Relaxed structures: amorphous SiO2/HfO2 with an oxide layer of 75% Dy and 25% In

Each slab has the added oxide between SiO2 below and HfO2 above. Learned potentials melted, quenched and relaxed it. DFT then relaxed only its middle, for up to 12 steps.

A slab (Dy6Hf24In2O108Si24), relaxed in r2SCAN:
164
Lattice="10.5 0 0 0 10.5 0 0 0 29" pbc="T T F"
O 8.869 8.301 5.257
O 10.175 5.834 5.378
O 0.759 0.532 5.514
O 6.502 7.397 5.504
O 6.655 10.052 5.507
O 6.299 2.237 5.643
O 0.396 3.266 5.56
O 8.28 4 5.658
O 0.887 8.255 5.819
Si 10.03 7.358 5.945
Si 7.415 8.677 5.901
Si 9.808 4.388 6.053
O 5.803 4.938 6.056
Si 6.811 3.659 6.25
Si 0.844 1.93 6.365
Si 6.358 0.833 6.488
Si 0.954 9.727 6.5
Si 6.037 6.415 6.699
O 2.39 1.992 6.928
O 4.859 0.7 7.204
O 2.43 9.941 7.168
O 4.779 7.23 7.341
O 7.738 0.859 7.387
O 9.678 7.114 7.508
O 7.6 8.695 7.544
O 10.159 9.803 7.522
Si 3.263 0.778 7.638
O 10.222 1.77 7.564
O 9.866 4.404 7.667
O 6.827 3.411 7.846
O 7.197 6.24 7.858
Si 9.21 0.554 8.034
Si 8.287 7.394 8.276
O 2.878 5.903 8.409
O 4.265 3.652 8.665
Si 3.914 7.117 8.684
Si 5.828 3.309 9.134
O 3.276 8.51 9.112
Si 10.314 4.256 9.193
Si 2.965 4.486 9.249
O 3.28 0.662 9.261
O 1.434 3.967 9.277
O 8.953 0.552 9.633
O 8.639 7.846 9.761
O 5.977 1.928 9.914
O 9.539 3.072 9.945
O 9.727 5.544 9.961
O 4.865 6.796 10.054
Si 3.427 9.773 10.123
O 6.151 4.509 10.2
Si 9.621 1.641 10.637
O 0.649 1.186 10.843
O 3.498 4.73 10.792
Si 4.997 5.395 10.917
Si 9.167 6.758 10.854
O 4.803 9.717 10.989
O 2.182 9.647 11.137
In 5.87 1.065 11.704
O 7.789 6.676 11.696
O 10.441 7.084 11.782
Si 1.064 0.029 11.889
O 8.928 1.714 12.105
Dy 5.847 8.258 12.419
O 10.354 9.563 12.377
O 5.361 5.613 12.471
O 9.027 4.322 13.011
Si 0.238 8.104 12.995
O 6.674 10.162 12.96
O 6.835 2.816 13.05
O 1.618 0.771 13.188
O 4.529 1.561 13.238
Si 8.463 2.844 13.186
In 7.454 5.565 13.346
O 1.742 8.198 13.509
Dy 4.844 3.742 14.086
O 7.304 7.712 14.131
O 9.857 7.579 14.266
O 4.645 7.772 14.251
Hf 3.023 1.071 14.396
O 8.818 2.305 14.742
Dy 7.012 0.718 14.884
O 2.842 2.935 14.883
O 2.561 5.894 14.854
O 6.321 5.315 15.028
Si 8.592 8.257 15.015
Hf 2.789 7.851 15.125
O 8.865 9.837 15.132
O 3.151 9.937 15.504
O 5.908 2.575 15.586
O 0.272 3.881 15.746
Hf 5.945 7.457 15.813
O 6.17 9.495 15.953
Si 9.515 2.997 16.139
Hf 2.196 4.502 16.096
O 4.173 4.426 16.544
O 8.194 7.693 16.502
Hf 6.15 4.198 16.819
O 1.598 8.209 16.847
O 8.255 3.693 16.973
O 4.28 7.959 17.03
O 10.016 1.824 17.16
Dy 9.728 10.043 17.219
O 7.727 0.641 17.325
O 6.118 6.211 17.406
O 1.304 0.233 17.45
O 4.482 0.647 17.583
O 1.315 5.661 17.576
Hf 2.941 9.717 17.637
Hf 6.178 10.095 17.907
O 2.467 3.069 18.515
O 5.964 3.221 18.574
O 9.905 8.385 18.635
Dy 8.085 6.975 18.808
Hf 1.115 7.421 18.76
Hf 0.954 1.557 18.939
Dy 8.212 2.246 18.882
O 6.297 8.424 18.93
Hf 4.727 6.994 18.98
Hf 4.447 2.04 19.093
Hf 1.193 4.541 19.216
O 2.886 8.402 19.163
O 10.253 3.224 19.26
O 9.787 0.59 19.469
O 2.817 0.68 19.524
O 6.187 0.834 19.541
O 10.124 5.924 19.523
O 2.894 5.816 19.574
O 6.28 5.894 19.677
O 1.106 1.939 21.171
O 4.609 1.934 21.171
O 8.114 1.938 21.175
O 1.11 7.19 21.183
O 4.612 7.185 21.18
O 8.117 7.187 21.179
O 1.113 4.662 21.379
O 4.609 4.658 21.369
O 8.114 4.661 21.374
O 1.114 9.909 21.371
O 4.615 9.907 21.365
O 8.118 9.91 21.369
Hf 2.864 0.524 21.651
Hf 6.366 0.525 21.654
Hf 9.865 0.529 21.657
Hf 2.862 5.776 21.667
Hf 6.362 5.775 21.66
Hf 9.864 5.779 21.668
Hf 1.111 3.187 22.761
Hf 4.61 3.187 22.756
Hf 8.112 3.189 22.761
Hf 1.114 8.443 22.766
Hf 4.615 8.441 22.761
Hf 8.116 8.441 22.762
O 2.86 1.893 23.122
O 6.361 1.894 23.127
O 9.862 1.896 23.132
O 2.864 7.148 23.137
O 6.367 7.145 23.132
O 9.863 7.148 23.141
O 2.863 4.335 23.194
O 6.358 4.335 23.184
O 9.861 4.338 23.193
O 2.867 9.59 23.184
O 6.365 9.587 23.183
O 9.865 9.592 23.189

A slab (Dy6Hf24In2O108Si24), relaxed in r2SCAN:
164
Lattice="10.5 0 0 0 10.5 0 0 0 29" pbc="T T F"
O 4.819 0.511 5.197
O 5.513 8.206 5.349
O 2.461 5.691 5.361
O 10.147 10.12 5.437
O 2.208 0.648 5.525
O 5.112 5.533 5.537
O 7.657 6.452 5.502
O 1.726 8.403 5.464
O 7.354 10.024 5.465
O 3.628 3.132 5.551
O 10.402 6.494 5.731
Si 5.764 9.775 5.792
Si 3.611 1.467 5.873
Si 6.106 6.777 5.941
Si 1.202 9.896 5.943
Si 3.704 4.766 5.963
Si 1.471 6.856 5.998
Si 8.765 9.824 6.282
Si 8.962 6.721 6.473
O 8.879 8.307 6.878
O 5.441 9.821 7.399
O 8.666 0.412 7.471
O 3.866 1.414 7.474
O 6.324 6.992 7.546
O 1.096 9.805 7.548
O 8.414 3.063 7.619
O 3.632 4.993 7.584
O 1.766 6.825 7.607
O 8.94 5.704 7.752
Si 5.03 0.634 8.291
O 6.371 1.542 8.341
Si 7.987 1.631 8.268
Si 3.048 6.274 8.429
Si 8.961 4.293 8.549
O 4.09 7.516 8.627
O 0.04 3.918 8.91
O 1.402 1.507 8.992
Si 5.72 7.542 8.965
Si 1.242 10.362 9.037
O 6.468 8.975 9.549
O 2.385 9.414 9.649
O 4.417 0.584 9.754
Si 0.734 2.739 9.833
O 8.01 4.494 9.833
O 8.109 0.951 9.863
O 2.626 5.755 9.882
O 10.444 10.111 9.964
O 6.201 6.461 10.079
O 8.864 7.025 10.14
Si 7.722 5.986 10.52
Si 7.17 10.091 10.495
O 1.891 3.383 10.797
O 10.185 2.024 10.861
Si 9.636 0.457 11.09
Si 2.201 4.989 11.236
Si 2.621 9.006 11.22
Si 4.441 0.684 11.368
O 8.446 9.768 11.424
O 6.043 0.168 11.535
O 3.986 8.219 11.499
O 2.97 0.059 11.819
O 0.882 5.545 11.89
Dy 10.083 7.236 11.898
O 1.321 8.451 11.906
O 7.86 5.872 12.132
O 3.488 4.885 12.233
O 4.419 1.975 12.29
O 10.242 0.354 12.684
Dy 1.992 2.017 12.96
O 8.174 2.38 13.229
Dy 4.738 7.921 13.498
Dy 6.263 1.359 13.655
O 9.383 8.39 13.678
O 5.506 3.909 13.795
Si 3.981 4.538 13.777
O 0.312 3.091 13.936
In 7.01 5.265 13.862
O 4.993 9.986 13.869
Si 9.5 10.021 13.902
Si 9.243 2.953 14.263
O 7.927 10.298 14.325
O 2.931 3.499 14.398
O 6.686 7.222 14.549
O 4.082 5.962 14.577
O 2.183 1.013 14.8
O 8.585 4.401 14.822
O 3.342 8.417 15.15
Hf 8.147 8.271 15.4
O 10.192 10.08 15.379
Hf 3.66 10.436 15.392
O 5.154 1.376 15.572
O 9.29 2.169 15.735
Dy 1.449 3.176 16.134
O 9.426 7.022 16.157
O 1.955 5.432 16.444
Hf 3.328 6.867 16.412
In 8.322 3.845 16.864
Hf 9.202 0.438 16.952
O 5.915 4.302 16.976
O 7.768 9.425 17.037
Hf 5.223 2.507 17.154
O 10.343 4.351 17.259
O 3.211 10.302 17.309
Hf 0.292 6.338 17.377
O 7.376 2.005 17.502
O 0.653 1.286 17.632
O 3.239 2.813 17.591
O 4.875 6.882 17.598
O 1.894 7.752 17.643
O 7.855 5.473 18.034
O 10.149 9.29 18.007
Hf 1.562 9.741 18.219
Hf 5.857 5.61 18.69
O 9.023 0.717 19.088
O 5.219 1.908 19.066
O 10.131 6.557 19.283
Dy 8.216 8.938 19.339
O 4.294 4.63 19.426
Hf 0.202 1.867 19.518
Hf 7.332 1.877 19.56
Hf 3.511 2.928 19.59
O 9.246 3.263 19.571
Hf 8.76 5.212 19.77
O 7.039 6.91 19.933
O 1.388 0.195 19.986
O 1.541 3.314 19.973
O 6.851 3.858 20.048
O 6.844 0.002 20.095
O 2.895 1.85 21.671
O 8.148 1.851 21.689
O 2.891 5.349 21.67
O 8.143 5.354 21.688
O 2.897 8.863 21.672
O 8.152 8.86 21.689
O 0.366 1.85 21.875
O 5.622 1.853 21.881
O 0.363 5.349 21.871
O 5.617 5.354 21.875
O 0.369 8.852 21.877
O 5.623 8.855 21.88
Hf 1.483 0.102 22.157
Hf 6.737 0.104 22.174
Hf 1.479 3.6 22.154
Hf 6.733 3.603 22.171
Hf 1.478 7.101 22.153
Hf 6.732 7.104 22.172
Hf 9.4 1.848 23.271
Hf 4.143 1.852 23.262
Hf 9.397 5.349 23.27
Hf 4.141 5.352 23.259
Hf 4.145 8.855 23.26
Hf 9.402 8.851 23.272
O 2.852 0.107 23.632
O 2.848 3.604 23.628
O 8.102 3.602 23.645
O 2.849 7.104 23.622
O 8.103 7.103 23.645
O 0.049 0.1 23.692
O 5.292 0.102 23.694
O 8.106 0.103 23.65
O 0.045 3.599 23.689
O 5.288 3.605 23.689
O 0.045 7.097 23.687
O 5.288 7.103 23.69

A slab (Dy6Hf24In2O108Si24), relaxed in r2SCAN:
164
Lattice="10.5 0 0 0 10.5 0 0 0 29" pbc="T T F"
O 3.032 5.545 5.207
O 1.016 7.548 5.241
O 3.666 2.724 5.284
O 10.329 9.98 5.432
O 8.821 7.913 5.508
O 6.169 8.656 5.632
O 4.324 0.111 5.668
O 1.853 0.997 5.815
O 9.912 2.078 5.928
O 6.963 6.157 5.872
Si 2.386 6.914 5.889
O 3.54 8.05 5.869
Si 10.304 8.427 5.91
Si 3.625 4.202 5.973
Si 3.38 1.358 6.135
Si 7.364 7.682 6.175
Si 4.714 9.126 6.213
Si 0.332 0.782 6.25
O 5.187 4.408 6.341
O 7.902 3.769 6.36
O 10.488 4.592 6.652
Si 6.7 4.818 6.718
Si 9.413 3.357 6.796
O 2.556 3.998 7.197
O 1.871 6.428 7.373
O 10.494 8.426 7.54
Si 1.29 4.928 7.608
O 3.558 1.579 7.742
O 7.48 7.823 7.775
O 4.841 9.188 7.814
O 0.295 0.471 7.854
O 6.757 5.049 8.329
O 9.469 2.91 8.356
O 6.372 2.07 8.607
Si 10.331 9.633 8.63
Si 4.701 1.979 8.838
O 4.723 3.605 8.956
O 8.787 9.88 8.977
O 0.802 4.703 9.11
Si 7.631 8.786 9.112
Si 6.316 3.679 9.171
Si 4.912 8.821 9.382
Si 10.064 3.802 9.644
O 6.317 9.639 9.616
O 0.631 8.983 9.843
O 3.409 9.159 9.774
O 4.371 1.201 10.25
O 5.312 7.446 10.211
O 8.996 4.8 10.351
O 7.923 7.809 10.368
Si 2.019 9.291 10.58
O 1.851 0.43 10.674
O 6.783 3.699 10.718
O 0.237 2.945 10.863
Si 3.104 1.217 11.273
Si 6.599 7.492 11.27
O 2.889 2.814 11.53
Si 7.824 4.69 11.494
O 2.16 8.348 11.83
Si 1.417 3.514 11.869
O 6.97 6.029 11.883
O 1.513 5.083 12.019
O 6.384 8.453 12.522
O 3.166 0.491 12.762
O 8.416 4.31 12.934
Dy 1.392 6.919 13.119
O 1.202 2.754 13.294
O 9.783 7.791 13.731
O 9.454 0.147 13.934
O 5.21 1.186 14.021
Dy 9.663 2.701 14.039
In 5.63 9.627 13.957
O 1.269 9.269 14.091
Dy 3.207 2.471 14.21
Si 2.682 10.082 14.15
O 7.613 2.05 14.341
O 3.775 8.934 14.376
Si 10.161 9.278 14.376
O 5.245 3.675 14.543
Dy 8.496 6.152 14.54
O 10.277 4.802 14.644
Si 6.105 2.308 14.782
O 2.433 6.223 14.961
O 2.586 0.757 15.235
O 6.671 9.319 15.71
Dy 4.493 5.389 15.751
O 6.539 6.511 15.786
Dy 8.234 0.431 15.878
O 2.701 3.832 15.978
O 9.823 9.229 15.979
Hf 1.022 5.306 16.07
O 9.835 2.176 16.165
O 6.163 1.971 16.37
O 9.716 6.531 16.375
Hf 6.308 7.937 17.22
O 4.39 6.733 17.522
O 4.899 4.177 17.712
O 1.465 6.665 17.695
Hf 10.023 8.011 17.69
O 0.79 4.176 17.786
O 8.123 1.228 17.902
In 2.907 2.908 17.857
O 8.101 8.808 17.924
O 1.235 9.175 17.931
O 4.711 9.175 17.878
O 8.133 3.851 18.011
Hf 9.875 2.569 18.114
O 1.357 1.639 18.34
Hf 6.378 2.611 18.264
Hf 2.96 8.053 18.275
O 4.405 1.657 18.505
O 6.609 6.469 18.855
O 9.779 6.499 19.17
Hf 4.744 5.459 19.281
Hf 1.002 0.031 19.44
Hf 8.173 5.269 19.418
Hf 1.119 5.403 19.398
Hf 8.144 10.367 19.427
Hf 4.863 10.477 19.454
O 9.811 1.174 19.648
O 6.514 1.213 19.722
O 2.89 4.145 19.677
O 3.008 6.719 19.737
O 9.926 9.184 19.82
O 2.943 9.559 19.833
O 9.967 4.034 19.916
O 6.338 4.081 19.899
O 6.435 9.222 19.935
O 1.164 5.195 21.532
O 4.674 5.195 21.528
O 8.17 5.194 21.532
O 1.168 10.448 21.532
O 4.675 10.45 21.527
O 8.178 10.444 21.536
O 1.168 2.671 21.721
O 4.671 2.674 21.721
O 8.169 2.667 21.721
O 1.173 7.923 21.723
O 4.676 7.925 21.712
O 8.178 7.92 21.723
Hf 2.919 3.791 22.014
Hf 6.423 3.791 22.015
Hf 9.918 3.79 22.014
Hf 2.925 9.042 22.01
Hf 6.429 9.043 22.01
Hf 9.925 9.043 22.021
Hf 1.171 1.206 23.113
Hf 4.673 1.208 23.11
Hf 8.171 1.206 23.116
Hf 1.169 6.457 23.112
Hf 4.672 6.46 23.105
Hf 8.171 6.455 23.114
O 2.92 2.359 23.541
O 6.42 2.36 23.545
O 9.919 2.358 23.541
O 2.92 5.17 23.478
O 6.423 5.169 23.484
O 9.92 5.166 23.484
O 2.926 7.609 23.535
O 6.42 7.61 23.535
O 9.922 7.608 23.548
O 2.927 10.418 23.477
O 6.423 10.419 23.479
O 9.926 10.418 23.493

A slab (Dy6Hf24In2O108Si24), relaxed in r2SCAN:
164
Lattice="10.5 0 0 0 10.5 0 0 0 29" pbc="T T F"
O 9.397 2.346 5.234
O 8.346 4.826 5.241
O 0.727 4.237 5.267
Si 9.644 3.925 5.636
O 1.41 1.772 5.704
O 10.32 10.194 5.725
O 6.551 6.678 5.847
O 3.377 3.662 5.911
Si 10.37 1.303 6.02
Si 1.814 3.294 6.114
O 2.364 9.515 6.229
Si 7.235 5.285 6.357
O 6.019 4.172 6.502
O 4.699 8.564 6.453
Si 0.819 9.331 6.679
O 4.219 6.012 6.772
Si 5.361 7.169 6.839
Si 4.443 4.417 6.895
O 0.429 7.787 7.008
O 9.6 4.135 7.223
Si 3.451 9.07 7.357
O 9.992 1.498 7.601
O 1.483 3.366 7.712
O 7.773 5.666 7.867
O 2.749 7.837 8.195
O 0.869 9.965 8.18
Si 0.24 4.218 8.341
O 4.112 3.984 8.42
Si 1.226 7.245 8.356
O 5.928 7.349 8.367
O 4.053 10.207 8.36
O 0.948 5.666 8.453
Si 10.428 0.563 8.855
Si 7.213 6.641 9.014
O 9.316 10.012 9.426
O 8.355 7.635 9.469
O 6.076 1.119 9.73
O 9.973 3.778 9.695
O 0.474 7.853 9.693
Si 4.681 0.218 9.751
O 0.831 1.318 9.957
Si 3.639 4.253 9.961
Si 9.543 8.535 10.059
O 3.158 5.784 10.246
O 6.7 5.804 10.277
O 3.498 1.031 10.447
O 2.41 3.326 10.452
O 5.112 9.441 10.617
O 8.742 1.53 10.666
O 7.335 3.292 10.714
Si 7.102 1.531 10.922
Si 2.118 1.772 10.864
Si 9.101 3.122 10.87
O 4.929 3.933 10.913
Si 6.373 4.566 11.22
Si 2.849 6.42 11.726
O 3.293 7.994 11.714
O 9.318 8.657 11.652
Si 4.571 8.915 12.042
O 9.434 3.669 12.285
O 6.72 1.066 12.384
O 1.82 1.496 12.405
O 1.43 6.265 12.434
O 6.821 4.942 12.701
O 3.837 5.627 12.782
O 5.874 8.242 12.759
O 4.208 10.129 13.084
Si 9.531 8.646 13.239
O 0.43 9.249 13.705
Dy 8.94 4.925 13.949
Dy 5.569 6.353 13.899
O 9.248 7.137 13.88
In 6.334 10.093 13.851
Dy 2.14 10.483 13.867
O 8.312 9.354 14.146
Dy 2.219 5.61 14.355
O 0.451 4.265 14.508
O 3.858 7.715 14.646
O 7.025 4.653 15.367
O 1.731 1.361 15.636
O 4.456 5.331 15.574
O 6.601 7.386 15.598
Hf 8.466 7.826 15.758
O 8.925 2.861 15.872
O 5.809 10.284 15.893
Hf 0.564 3.025 15.981
Si 3.185 7.971 16.047
O 1.937 6.938 16.113
In 4.335 3.406 16.22
O 9.233 5.983 16.184
O 2.713 9.525 16.162
Si 7.467 3.412 16.281
O 2.364 3.973 16.258
O 6.169 2.401 16.364
O 8.969 9.384 16.94
Dy 5.909 5.99 17.165
Hf 2.265 0.472 17.486
O 4.043 7.478 17.494
Hf 5.709 0.542 17.604
O 3.911 1.85 17.635
O 0.337 4.227 17.707
O 0.464 1.692 17.832
O 7.506 4.106 17.835
Dy 2.332 5.606 17.849
O 7.756 7.02 17.937
O 7.667 1.226 18.138
Hf 9.489 0.232 18.212
O 4.486 4.484 18.25
Hf 9.334 5.623 18.162
O 0.464 6.774 18.219
O 0.939 9.758 18.436
O 3.828 10.086 18.559
O 6.176 9.457 18.894
Hf 4.244 8.356 19.387
Hf 7.726 2.785 19.465
Hf 3.864 2.988 19.475
Hf 0.554 3.062 19.453
Hf 0.47 8.178 19.538
Hf 7.572 8.197 19.52
O 2.215 4.228 19.622
O 9.271 4.156 19.689
O 9.199 9.434 19.692
O 5.771 2.112 19.85
O 2.27 1.701 19.88
O 5.796 7.068 19.925
O 2.428 7.417 19.86
O 9.392 1.656 19.964
O 9.266 6.91 20.019
O 0.558 2.95 21.599
O 4.064 2.946 21.597
O 7.564 2.948 21.598
O 0.556 8.201 21.612
O 4.063 8.197 21.609
O 7.565 8.2 21.611
O 0.565 0.421 21.798
O 4.065 0.419 21.795
O 7.566 0.419 21.798
O 0.566 5.674 21.805
O 4.066 5.672 21.801
O 7.567 5.673 21.803
Hf 2.315 1.535 22.081
Hf 5.817 1.534 22.081
Hf 9.315 1.538 22.083
Hf 2.316 6.787 22.095
Hf 5.818 6.786 22.094
Hf 9.315 6.79 22.098
Hf 0.566 4.198 23.187
Hf 4.066 4.197 23.183
Hf 7.567 4.197 23.186
Hf 0.565 9.454 23.193
Hf 4.066 9.453 23.19
Hf 7.566 9.452 23.192
O 2.317 0.1 23.611
O 5.814 0.099 23.612
O 9.316 0.101 23.614
O 2.315 2.904 23.551
O 5.816 2.903 23.553
O 9.314 2.905 23.558
O 2.319 5.345 23.617
O 5.816 5.344 23.616
O 9.317 5.346 23.619
O 2.313 8.158 23.565
O 5.815 8.157 23.566
O 9.313 8.158 23.573

A slab (Dy6Hf24In2O108Si24), relaxed in r2SCAN:
164
Lattice="10.5 0 0 0 10.5 0 0 0 29" pbc="T T F"
O 9.19 0.723 5.093
O 6.332 1.3 5.072
O 3.861 0.31 5.236
O 1.359 10.039 5.319
O 3.289 8.157 5.499
O 3.444 5.372 5.652
Si 7.74 1.018 5.847
Si 4.929 1.329 5.926
Si 2.856 9.693 5.882
Si 10.483 0.13 5.964
O 4.402 2.863 6.006
Si 3.821 6.833 6.279
O 5.456 6.79 6.296
Si 3.469 4.04 6.602
O 7.414 4.981 6.565
O 7.447 10.14 6.629
O 1.947 3.514 6.651
O 8.003 7.577 6.662
O 0.426 1.409 6.834
O 7.867 2.301 6.833
O 9.841 3.925 6.8
O 9.927 9.384 6.838
Si 6.879 6.454 6.99
Si 0.567 2.962 7.226
Si 8.284 3.799 7.261
Si 8.409 9.022 7.267
O 5.157 0.792 7.46
O 3.045 9.826 7.512
O 3.082 6.84 7.757
O 3.98 4.497 8.107
O 5.314 8.679 8.28
Si 4.472 10.071 8.285
O 6.716 6.516 8.609
O 0.556 2.949 8.844
O 8.104 3.951 8.853
O 8.279 9.181 8.859
Si 3.492 5.817 8.957
Si 5.782 7.564 9.396
O 2.541 1.777 9.613
O 4.377 10.498 9.835
O 2.311 5.392 9.94
O 4.543 6.655 9.904
Si 1.099 2.268 10.152
Si 8.146 8.926 10.415
Si 7.894 3.552 10.451
O 6.626 8.28 10.636
O 0.274 0.966 10.673
Si 3.562 1.132 10.655
O 6.555 2.662 10.663
O 9.284 7.886 10.93
O 8.35 10.34 11.133
O 8.941 2.516 11.236
O 1.21 3.42 11.302
O 7.885 4.926 11.262
O 1.366 8.603 11.347
O 4.258 2.338 11.443
Si 1.674 4.976 11.366
O 0.349 5.994 11.461
Si 9.428 1 11.601
Si 0.175 7.598 11.732
O 2.674 0.416 11.781
Si 5.776 2.035 11.952
O 5.859 0.47 12.24
Si 2.259 9.52 12.361
O 2.599 5.255 12.638
Dy 8.698 5.868 12.906
O 3.565 8.674 12.852
O 9.729 0.558 13.126
O 6.053 2.824 13.343
O 10.341 7.653 13.319
Dy 5.911 9.085 13.255
O 7.656 7.734 13.379
O 1.563 9.81 13.812
O 0.007 4.48 13.938
In 9.048 9.236 14.043
O 8.09 4.104 14.273
In 1.991 4.832 14.518
Si 6.484 3.739 14.585
O 5.764 5.153 14.602
O 7.233 10.118 14.668
Hf 2.887 8.491 14.825
Si 9.533 3.758 15.016
O 4.807 8.4 15.174
O 9.639 2.171 15.337
O 2.745 6.602 15.424
Dy 0.913 0.767 15.579
O 6.469 2.938 16.003
O 2.485 3.521 15.951
Dy 4.856 6.353 16.048
Dy 7.833 1.054 16.062
O 9.808 9.834 16.117
O 2.288 9.692 16.273
O 9.65 4.525 16.387
O 1.151 1.87 17.674
O 4.539 4.869 17.688
O 7.811 7.657 17.933
O 7.711 10.215 17.873
O 7.99 2.329 18.017
Hf 2.694 3.585 17.958
O 7.752 4.889 18.045
O 4.641 7.52 17.989
O 0.755 7.691 18.025
O 4.612 10.136 18.037
O 4.426 2.362 18.072
Hf 9.522 8.786 18.067
Hf 6.147 3.598 18.238
O 0.913 4.614 18.205
Dy 2.791 8.841 18.205
Hf 9.522 3.866 18.267
Hf 6.169 8.987 18.494
O 9.864 10.406 19.224
Hf 4.394 1.008 19.527
Hf 7.969 1.017 19.549
Hf 0.978 1.188 19.545
O 2.774 5.096 19.534
Hf 0.967 6.233 19.502
Hf 7.845 6.304 19.54
Hf 4.42 6.182 19.56
O 2.547 10.431 19.602
O 6.076 5.064 19.79
O 9.601 5.244 19.754
O 6.237 2.383 19.925
O 9.708 2.416 19.946
O 2.616 2.458 19.935
O 9.498 7.76 19.94
O 2.676 7.546 20.006
O 6.184 7.654 20.038
O 6.24 10.375 19.951
O 0.913 1.267 21.646
O 4.41 1.268 21.648
O 7.912 1.268 21.647
O 0.914 6.518 21.65
O 4.411 6.517 21.651
O 7.909 6.519 21.651
O 0.911 3.789 21.839
O 4.411 3.79 21.844
O 7.912 3.79 21.842
O 0.911 9.039 21.841
O 4.414 9.042 21.84
O 7.91 9.039 21.845
Hf 2.66 2.672 22.132
Hf 6.161 2.672 22.132
Hf 9.661 2.671 22.131
Hf 2.662 7.922 22.134
Hf 6.16 7.921 22.137
Hf 9.661 7.921 22.136
Hf 0.912 0.006 23.228
Hf 4.413 0.006 23.229
Hf 7.912 0.005 23.23
Hf 0.912 5.255 23.229
Hf 4.411 5.256 23.233
Hf 7.911 5.256 23.23
O 2.66 1.296 23.604
O 6.162 1.29 23.599
O 9.661 1.292 23.6
O 2.661 6.546 23.607
O 6.158 6.541 23.607
O 9.662 6.543 23.605
O 2.659 4.104 23.658
O 6.162 4.1 23.661
O 9.662 4.102 23.659
O 6.16 9.35 23.666
O 2.663 9.356 23.657
O 9.662 9.352 23.662

A slab (Dy6Hf24In2O108Si24), relaxed in r2SCAN:
164
Lattice="10.5 0 0 0 10.5 0 0 0 29" pbc="T T F"
O 3.067 4.83 5.207
O 5.625 4.54 5.327
O 4.667 7.1 5.275
O 2.52 8.545 5.402
O 5.421 1.825 5.587
O 1.335 2.779 5.616
Si 4.436 5.567 5.721
O 0.04 7.7 5.736
O 4.965 9.688 5.719
O 0.708 10.421 5.659
O 9.241 5.176 5.847
Si 4.02 8.399 6.011
O 3.071 0.876 6.108
O 7.597 3.036 6.086
Si 1.106 8.886 6.119
Si 1.522 1.25 6.222
Si 5.995 3.208 6.191
Si 2.011 4.146 6.249
Si 4.64 0.647 6.353
Si 10.241 6.297 6.514
O 1.077 5.396 6.702
Si 8.636 4.002 6.816
O 4.352 5.691 7.341
O 9.753 3.099 7.557
O 2.792 3.655 7.602
O 3.855 8.33 7.641
O 5.402 3.393 7.716
O 1.316 8.785 7.746
O 1.115 1.322 7.767
O 5.012 0.699 7.937
O 9.558 6.74 7.934
O 7.817 4.798 7.973
Si 4.153 4.334 8.2
Si 10.461 2.067 8.575
Si 2.661 8.774 8.663
Si 8.626 5.834 8.902
O 3.097 10.14 9.392
Si 4.488 0.487 9.484
O 0.928 2.81 9.742
O 4.13 4.735 9.731
O 2.37 7.562 9.71
O 9.501 1.464 9.781
O 9.551 4.885 9.788
O 7.697 6.755 9.842
O 4.202 1.926 10.213
O 5.464 10.231 10.585
Si 0.014 2.187 10.934
Si 4.492 5.137 11.24
Si 2.043 6.967 11.176
Si 9.996 5.004 11.326
O 0.932 5.741 11.267
O 6.06 5.456 11.406
Si 7.36 6.405 11.392
Si 4.278 2.278 11.81
O 3.468 6.279 11.75
O 0.609 1.067 11.905
O 10.02 3.453 11.865
O 8.692 5.713 12.05
O 4.252 3.836 12.15
O 6.939 7.703 12.22
Si 5.736 10.466 12.203
O 1.681 8.032 12.262
O 5.699 1.643 12.381
O 3.069 1.638 12.609
O 7.327 10.198 12.635
Si 1.641 1.148 13.181
Si 7.591 8.703 13.308
O 4.755 9.841 13.279
O 9.109 8.221 13.566
O 1.842 10.237 13.921
O 1.012 2.197 14.245
O 0.24 6.09 14.152
Dy 2.229 7.215 14.151
Dy 7.426 2.105 14.316
Si 9.892 7.356 14.715
O 6.853 8.697 14.721
O 6.102 3.64 14.892
O 8.938 3.523 14.99
O 2.57 5.184 15.104
Dy 0.575 4.055 15.242
O 0.52 8.343 15.336
O 8.887 0.446 15.42
Dy 4.055 10.083 15.428
In 0.484 0.005 15.523
In 4.416 4.589 15.726
O 6.074 1.039 15.799
Dy 7.596 5.009 15.899
O 5.778 6.148 15.907
O 8.985 6.808 15.933
O 3.121 8.076 15.981
O 2.382 0.804 16.203
Hf 7.275 9.895 16.222
O 5.462 9.328 17.102
O 0.556 3.101 17.439
O 4.107 3.175 17.387
O 7.601 3.258 17.573
O 0.566 5.8 17.589
Hf 2.322 7.111 17.564
O 7.945 8.588 17.63
O 0.304 0.561 17.703
O 3.882 5.769 17.705
Dy 5.697 7.212 17.823
O 7.65 0.714 17.895
Hf 2.348 1.755 17.935
Hf 5.838 1.924 17.917
O 4.154 0.794 17.997
O 7.681 5.936 17.956
Hf 9.306 2.03 18.059
Hf 9.43 7.174 18.116
O 0.736 8.316 18.118
O 3.414 8.228 18.747
Hf 0.664 4.561 19.242
Hf 4.03 4.538 19.281
Hf 7.5 4.533 19.347
Hf 4.37 9.801 19.335
Hf 0.434 9.854 19.35
O 2.339 3.308 19.381
O 5.782 3.352 19.373
Hf 7.614 9.748 19.392
O 9.362 3.409 19.473
O 2.256 0.427 19.633
O 5.998 8.632 19.642
O 2.269 5.862 19.739
O 9.309 8.617 19.682
O 5.97 0.727 19.75
O 9.372 0.733 19.769
O 5.776 5.822 19.758
O 9.476 5.923 19.755
O 0.61 4.758 21.43
O 4.107 4.756 21.431
O 7.607 4.757 21.429
O 0.609 10.008 21.428
O 4.107 10.007 21.429
O 7.609 10.008 21.427
O 0.61 2.035 21.623
O 4.109 2.034 21.623
O 7.608 2.034 21.622
O 0.61 7.285 21.623
O 4.109 7.283 21.626
O 7.61 7.284 21.622
Hf 2.358 0.921 21.913
Hf 5.858 0.921 21.912
Hf 9.359 0.922 21.911
Hf 2.358 6.17 21.915
Hf 5.859 6.17 21.914
Hf 9.359 6.171 21.914
Hf 0.61 3.506 23.012
Hf 4.109 3.506 23.014
Hf 7.609 3.506 23.013
Hf 0.609 8.758 23.013
Hf 4.11 8.757 23.014
Hf 7.61 8.757 23.01
O 2.36 2.359 23.437
O 5.859 2.361 23.437
O 9.358 2.359 23.436
O 2.356 4.801 23.389
O 5.858 4.802 23.389
O 9.359 4.8 23.386
O 2.359 7.61 23.439
O 5.86 7.612 23.436
O 9.359 7.61 23.438
O 2.357 10.052 23.387
O 5.86 10.052 23.386
O 9.357 10.051 23.384
